Relaxed crystal structures

CuBe3 (P63/mmc), relaxed in PBE:
{"group": "P6_3/mmc", "cell": {"a": 4.68, "c": 3.757}, "sites": [["Cu", "2c", "1/3", "2/3", 0.25], ["Be", "6h", 0.8366, 0.6732, 0.25]]}

PdBe3 (P63/mmc), relaxed in PBE:
{"group": "P6_3/mmc", "cell": {"a": 4.87, "c": 3.817}, "sites": [["Pd", "2c", "1/3", "2/3", 0.25], ["Be", "6h", 0.8429, 0.6858, 0.25]]}

IrBe3 (P63/mmc), relaxed in r2SCAN:
{"group": "P6_3/mmc", "cell": {"a": 4.831, "c": 3.761}, "sites": [["Ir", "2c", "1/3", "2/3", 0.25], ["Be", "6h", 0.8393, 0.6786, 0.25]]}
